Crystal record: CdGaAsTe (R3m)

This crystal was derived from CdGaAsS (R3m; itself a constructed crystal) by replacing S by Te.

Our DFT code relaxed the cell in r2SCAN, with our DFT code's soft PAW datasets, plane waves to 500 eV, Gaussian smearing of 0.1 eV. A copy was also relaxed with PBEsol (our DFT code) and the machine-learned potential MACE-MPA-0.

Computing times, on virtual CPUs of a shared AMD EPYC server
Method | k-points | One run
r2SCAN (our DFT code) | 12×12×12 | 2.8 min on 1 CPU
r2SCAN (VASP) | 12×12×12 | not given
PBEsol (our DFT code) | 12×12×12 | 1.8 min on 1 CPU
r2SCAN (our DFT code, second run) | 12×12×12 | 1.7 min on 1 CPU
HSE06 (our DFT code) | 11×11×11 | 69 s on 16 CPUs
MACE-MPA-0 | n/a | under 1 s on 1 CPU
One run is the wall time to compute the 4-atom cell from scratch, at fixed geometry with those k-points, plus any analysis of its bands, orbitals and charges, which differs between methods.

The density of states is a broadened average over interpolated bands, and can be 20% or more from the value at the Fermi level itself.

The crystal is trigonal (R3m). Its primitive cell in POSCAR format:
CdGaAsTe
1.0
-4.2407 0 0
2.1204 -3.6726 0
2.1204 1.2242 7.2965
Te Ga As Cd
1 1 1 1
Direct
0.2317 0.6158 0.8475
0.9884 0.4942 0.4826
0.2576 0.1288 0.3863
0.0194 0.0097 0.029

Property | Method and value
Formation energy (eV/atom) | r2SCAN gives −0.381, PBEsol gives −0.239, MACE-MPA-0 gives −0.309
Volume per atom (Å³) | r2SCAN gives 28.41, PBEsol gives 27.93, MACE-MPA-0 gives 29.97
Bulk modulus (GPa) | MACE-MPA-0 gives 43
Density of states at E_F (states/eV per atom) | r2SCAN gives 0.03, PBEsol gives 0.05
Highest phonon at Γ (cm⁻¹) | r2SCAN gives 221, PBEsol gives 223, MACE-MPA-0 gives 197

It has no band gap in r2SCAN, and the states at the Fermi level are mainly Te p. It has none in HSE06 either.

At 0 K, r2SCAN finds no imaginary vibration at the zone centre.